Relaxed structures: CaAuBiSe3

Films of CaAuBiSe3 were cut with (001), (010) or (100) faces. Each has the bulk's composition, and bare surfaces. Indices refer to the conventional cell of the ordered crystal (P21/m). The in-plane lattice was held at the bulk's, and all atoms relaxed.

The (001) surface of CaAuBiSe3 (P21/m), 9.5 Å film, relaxed in PBEsol (GPAW):
12
Lattice="7.703 0 0 0 4.0296 0 0 0 19.7701" pbc="T T F"
Se 2.709 1.007 6.443
Se 6.847 1.007 6.492
Bi 4.642 3.022 6.957
Ca 0.917 3.022 7.753
Au 6.167 1.007 8.976
Se 4.431 3.022 9.764
Se 1.215 1.007 10.006
Au 7.183 3.022 10.794
Ca 4.729 1.007 12.017
Bi 1.004 1.007 12.814
Se 2.937 3.022 13.327
Se 6.502 3.022 13.278

The (100) surface of CaAuBiSe3 (P21/m), 15.1 Å film, relaxed in PBEsol (GPAW):
24
Lattice="4.0296 0 0 0 9.7215 0 0 0 26.7409" pbc="T T F"
Se 3.022 6.886 6.345
Bi 3.022 9.339 7.163
Se 3.022 3.23 7.54
Ca 1.007 5.41 7.947
Au 1.007 2.048 8.861
Se 1.007 9.253 9.096
Se 3.022 6.491 10
Au 3.022 3.765 10.127
Ca 3.022 1.065 11.593
Se 1.007 3.115 11.956
Bi 1.007 6.055 11.972
Se 1.007 8.863 12.613
Se 3.022 5.691 14.128
Se 3.022 1.718 14.785
Bi 3.022 8.499 14.769
Ca 1.007 3.767 15.147
Au 1.007 1.068 16.614
Se 1.007 8.063 16.74
Se 3.022 5.301 17.644
Au 3.022 2.784 17.88
Ca 3.022 9.144 18.794
Se 1.007 1.602 19.201
Bi 1.007 5.215 19.578
Se 1.007 7.668 20.396
